Relaxed structures: P4/nmm InBi(001) on Pm-3m LaMg(111)

6 cells of InBi(001) on 5 of LaMg(111), with [010] along [1-21]; the film is strained by −0.3% and −4.0% in the plane and +4.5% along its normal. The learned potential PET-MAD placed the film on the substrate, for up to three pairs of terminations. DFT then relaxed up to 6 Å on each side of the interface, with the rest of the substrate held and the rest of the film rigid, and the same atoms of each slab alone.

The interface (36 Bi, 36 In, 30 La and 30 Mg atoms), relaxed in r2SCAN+rVV10:
132
Lattice="0 9.7084 0 -14.0129 -4.8542 0 0 0 43.2" pbc="T T F"
Mg -14.01 -1.63 7.492
Mg -8.405 -1.63 7.492
Mg -11.207 3.224 7.492
Mg -5.602 3.224 7.492
Mg -2.8 8.079 7.492
La -11.21 -3.249 8.412
La -8.407 1.605 8.412
La -2.802 1.605 8.412
La -5.605 6.459 8.412
La 0.001 6.459 8.412
Mg -11.21 -0.012 9.302
Mg -5.605 -0.012 9.302
Mg -8.408 4.842 9.302
Mg -2.803 4.842 9.302
Mg 0 9.697 9.302
La -8.411 -1.623 10.64
La -11.214 3.232 10.64
La -5.609 3.232 10.64
La -0.004 3.232 10.64
La -2.806 8.086 10.64
Mg -11.21 -3.239 11.774
Mg -8.408 1.615 11.774
Mg -2.803 1.615 11.774
Mg -5.605 6.469 11.774
Mg 0 6.469 11.774
La -11.21 0 12.876
La -5.605 0 12.876
La 0 0 12.876
La -8.408 4.854 12.876
La -2.803 4.854 12.876
Mg -8.408 -1.618 14.02
Mg -11.21 3.236 14.02
Mg -5.605 3.236 14.02
Mg 0 3.236 14.02
Mg -2.803 8.09 14.02
La -14.004 1.591 15.106
La -5.577 6.473 15.089
La -11.216 -3.244 15.216
La -8.441 1.647 15.187
La -2.779 1.638 15.188
Mg -13.942 4.713 16.404
Mg -11.323 -0.027 16.456
Mg -5.628 0.011 16.474
Mg -8.353 4.972 16.535
Mg -2.773 4.96 16.465
La -8.445 -1.483 17.258
La -5.577 3.251 17.316
La -2.84 8.243 17.292
La -0.085 3.07 17.386
La -11.039 3.189 17.43
Mg -5.662 6.649 18.313
Mg -0.158 6.471 18.379
Mg -10.937 -3.254 18.611
Mg -8.298 1.574 18.776
Mg -2.935 1.575 18.771
La -13.572 4.759 20.091
La -3.12 5.221 20.14
La -11.835 -0.134 20.156
Bi -8.875 -1.522 20.401
Bi -5.416 2.627 20.44
Bi -0.807 2.987 20.511
La -7.854 5.004 20.465
Bi -2.694 8.644 20.483
Bi -10.41 2.954 20.569
La -5.841 -0.587 20.882
Bi -0.241 6.661 21.612
In -11.431 -3.104 21.896
In -7.801 2.143 22.424
In -5.318 6.124 22.413
In -1.052 1.404 23.072
In -13.236 -0.662 23.197
In -10.917 1.324 23.185
In -8.44 -0.544 23.279
In -3.987 2.999 23.282
In -3.611 -0.003 23.405
In -9.497 5.058 23.412
In -13.176 4.091 23.45
In -2.552 5.957 23.54
Bi -6.672 4.186 24.26
Bi -5.931 -1.477 24.439
Bi -10.752 -1.741 24.67
Bi -1.364 3.594 25.124
Bi -1.649 8.312 25.182
Bi -10.995 3.362 25.281
Bi -13.302 -3.679 26.663
Bi -13.302 1.175 26.663
Bi -8.631 1.175 26.663
Bi -3.96 1.175 26.663
Bi -8.631 6.029 26.663
Bi -3.96 6.029 26.663
In -10.966 -3.679 28.646
In -13.302 -1.252 28.573
In -8.631 -1.252 28.573
In -3.96 -1.252 28.573
In -10.966 1.176 28.646
In -6.295 1.176 28.646
In -1.624 1.176 28.646
In -13.302 3.603 28.573
In -8.631 3.603 28.573
In -3.96 3.603 28.573
In -6.295 6.03 28.646
In -1.624 6.03 28.646
Bi -10.966 -1.252 30.553
Bi -6.295 -1.252 30.553
Bi -10.966 3.602 30.553
Bi -6.295 3.602 30.553
Bi -1.625 3.602 30.553
Bi -1.625 8.456 30.553
Bi -13.309 -3.677 32.023
Bi -13.309 1.178 32.023
Bi -8.638 1.178 32.023
Bi -3.968 1.178 32.023
Bi -8.638 6.032 32.023
Bi -3.968 6.032 32.023
In -13.293 -1.25 33.902
In -8.623 -1.25 33.902
In -3.951 -1.25 33.902
In -13.293 3.605 33.902
In -8.623 3.604 33.902
In -3.951 3.604 33.902
In -10.97 -3.674 33.993
In -10.97 1.181 33.993
In -6.299 1.181 33.993
In -1.628 1.181 33.993
In -6.299 6.035 33.993
In -1.628 6.035 33.993
Bi -10.958 -1.246 35.8
Bi -6.287 -1.246 35.8
Bi -10.958 3.608 35.8
Bi -6.287 3.608 35.8
Bi -1.616 3.608 35.8
Bi -1.616 8.462 35.8

The strained slab of P4/nmm InBi(001) alone (36 Bi and 36 In atoms), relaxed in r2SCAN+rVV10:
72
Lattice="0 9.7084 0 -14.0129 -4.8542 0 0 0 28" pbc="T T F"
Bi -13.279 -3.747 6.768
Bi -13.278 1.107 6.769
Bi -8.608 1.108 6.768
Bi -3.936 1.106 6.768
Bi -8.607 5.963 6.768
Bi -3.937 5.96 6.768
In -13.28 -1.319 8.614
In -8.609 -1.319 8.613
In -3.938 -1.32 8.613
In -13.28 3.536 8.613
In -8.609 3.535 8.613
In -3.938 3.534 8.613
In -10.943 -3.748 8.683
In -10.943 1.106 8.684
In -6.272 1.106 8.683
In -1.601 1.11 8.684
In -6.272 5.96 8.684
In -1.601 5.963 8.684
Bi -10.945 -1.323 10.601
Bi -6.274 -1.322 10.6
Bi -10.945 3.532 10.601
Bi -6.274 3.532 10.6
Bi -1.604 3.538 10.601
Bi -1.604 8.392 10.601
Bi -13.282 -3.75 12.055
Bi -13.282 1.105 12.055
Bi -8.611 1.105 12.055
Bi -3.94 1.105 12.055
Bi -8.611 5.959 12.055
Bi -3.94 5.959 12.055
In -10.946 -3.749 14.037
In -13.281 -1.322 13.964
In -8.611 -1.322 13.964
In -3.939 -1.322 13.964
In -10.946 1.105 14.037
In -6.275 1.105 14.037
In -1.604 1.105 14.037
In -13.281 3.532 13.964
In -8.611 3.532 13.964
In -3.939 3.532 13.964
In -6.275 5.96 14.037
In -1.604 5.96 14.037
Bi -10.946 -1.323 15.945
Bi -6.275 -1.323 15.945
Bi -10.946 3.531 15.945
Bi -6.275 3.531 15.945
Bi -1.604 3.532 15.945
Bi -1.604 8.386 15.945
Bi -13.289 -3.747 17.414
Bi -13.289 1.107 17.414
Bi -8.618 1.107 17.414
Bi -3.947 1.107 17.414
Bi -8.618 5.961 17.414
Bi -3.947 5.961 17.414
In -13.273 -1.32 19.294
In -8.602 -1.32 19.294
In -3.931 -1.32 19.294
In -13.273 3.534 19.294
In -8.602 3.534 19.294
In -3.931 3.534 19.294
In -10.949 -3.744 19.384
In -10.949 1.11 19.384
In -6.279 1.11 19.384
In -1.607 1.11 19.384
In -6.279 5.964 19.384
In -1.607 5.964 19.384
Bi -10.937 -1.317 21.192
Bi -6.266 -1.317 21.192
Bi -10.937 3.538 21.192
Bi -6.266 3.538 21.192
Bi -1.595 3.538 21.192
Bi -1.595 8.392 21.192

The interface (36 Bi, 36 In, 30 La and 30 Mg atoms), relaxed in r2SCAN+rVV10:
132
Lattice="0 9.7084 0 -14.0129 -4.8542 0 0 0 43.2" pbc="T T F"
La -11.212 -0.017 7.497
La -5.607 -0.017 7.497
La -8.409 4.837 7.497
La -2.804 4.837 7.497
La -0.002 9.691 7.497
Mg -8.409 -1.631 8.605
Mg -11.212 3.224 8.605
Mg -5.607 3.224 8.605
Mg -0.002 3.224 8.605
Mg -2.804 8.078 8.605
La -11.211 -3.244 9.599
La -8.409 1.611 9.599
La -2.804 1.611 9.599
La -5.606 6.465 9.599
La -0.001 6.465 9.599
Mg -11.211 -0.004 10.753
Mg -5.606 -0.004 10.753
Mg -8.408 4.85 10.753
Mg -2.803 4.85 10.753
Mg 0 9.704 10.753
La -8.41 -1.62 11.969
La -11.212 3.235 11.969
La -5.607 3.235 11.969
La -0.002 3.235 11.969
La -2.805 8.089 11.969
Mg -11.21 -3.236 13.064
Mg -8.408 1.618 13.064
Mg -2.803 1.618 13.064
Mg -5.605 6.472 13.064
Mg 0 6.472 13.064
La -11.21 0 14.208
La -5.605 0 14.208
La 0 0 14.208
La -8.408 4.854 14.208
La -2.803 4.854 14.208
Mg -11.172 3.201 15.278
Mg -5.593 3.178 15.298
Mg -2.896 8.028 15.579
Mg -8.368 -1.526 15.761
Mg -0.009 3.26 15.754
La -11.111 -3.34 16.363
La -2.948 1.532 16.406
La -13.969 1.812 16.377
La -5.615 6.269 16.438
La -8.396 1.849 16.576
Mg -5.663 -0.291 17.402
Mg -2.627 4.767 17.389
Mg -11.16 -0.17 17.46
Mg -0.042 0.428 17.494
Mg -8.425 5.21 18.097
La -11.416 3.253 18.722
La -5.607 3.043 18.822
La -2.107 7.913 19.274
La -0.015 4.019 19.473
La -8.265 -0.987 19.674
Mg -10.93 -3.126 19.769
Mg -2.46 1.845 19.856
Mg -5.821 6.471 19.887
Bi -4.754 0.055 20.141
Bi -3.291 4.936 20.18
Bi -13.751 -4.234 20.388
Bi -11.188 0.384 20.363
Mg -8.589 2.363 20.463
Mg -13.24 2.534 21.518
Bi -10.617 4.123 21.806
Bi -6.514 4.123 21.811
In -1.513 3.17 22.336
In -10.068 -2.4 22.492
In -6.139 -2.049 22.549
In -2.491 -0.349 22.483
In -1.728 6.337 22.515
In -8.285 0.202 22.81
In -12.999 -0.307 22.866
In -5.583 1.43 23.085
In -13.565 4.983 23.586
In -4.254 4.62 23.786
In -10.551 1.827 23.919
In -8.485 4.725 23.953
Bi -3.879 7.474 24.546
Bi -2.956 2.003 24.613
Bi -12.133 -2.421 24.69
Bi -13.394 2.154 24.746
Bi -8.103 -2.151 24.925
Bi -7.883 2.157 25.365
Bi -10.474 -0.237 26.669
Bi -5.803 -0.237 26.669
Bi -1.132 -0.237 26.669
Bi -10.474 4.618 26.669
Bi -5.803 4.618 26.669
Bi -1.132 4.618 26.669
In -10.473 -2.663 28.578
In -10.473 2.191 28.578
In -5.802 2.191 28.578
In -1.131 2.191 28.578
In -5.802 7.045 28.578
In -1.131 7.045 28.578
In -12.809 -0.236 28.651
In -8.138 -0.236 28.651
In -3.467 -0.236 28.651
In -12.809 4.618 28.651
In -8.138 4.618 28.651
In -3.467 4.618 28.651
Bi -12.809 -2.664 30.559
Bi -8.138 -2.664 30.559
Bi -12.809 2.19 30.559
Bi -8.138 2.19 30.559
Bi -3.467 2.19 30.559
Bi -3.467 7.045 30.559
Bi -10.481 -0.234 32.029
Bi -5.81 -0.234 32.029
Bi -1.139 -0.234 32.029
Bi -10.481 4.62 32.029
Bi -5.81 4.62 32.029
Bi -1.139 4.62 32.029
In -10.465 -2.661 33.908
In -10.465 2.193 33.908
In -5.794 2.193 33.908
In -1.123 2.193 33.908
In -5.794 7.047 33.908
In -1.123 7.047 33.908
In -12.812 -0.231 33.998
In -8.141 -0.231 33.998
In -3.47 -0.231 33.998
In -12.812 4.623 33.998
In -8.141 4.623 33.998
In -3.47 4.623 33.998
Bi -12.8 -2.658 35.806
Bi -8.129 -2.658 35.806
Bi -12.8 2.196 35.806
Bi -8.129 2.196 35.806
Bi -3.458 2.196 35.806
Bi -3.458 7.05 35.806
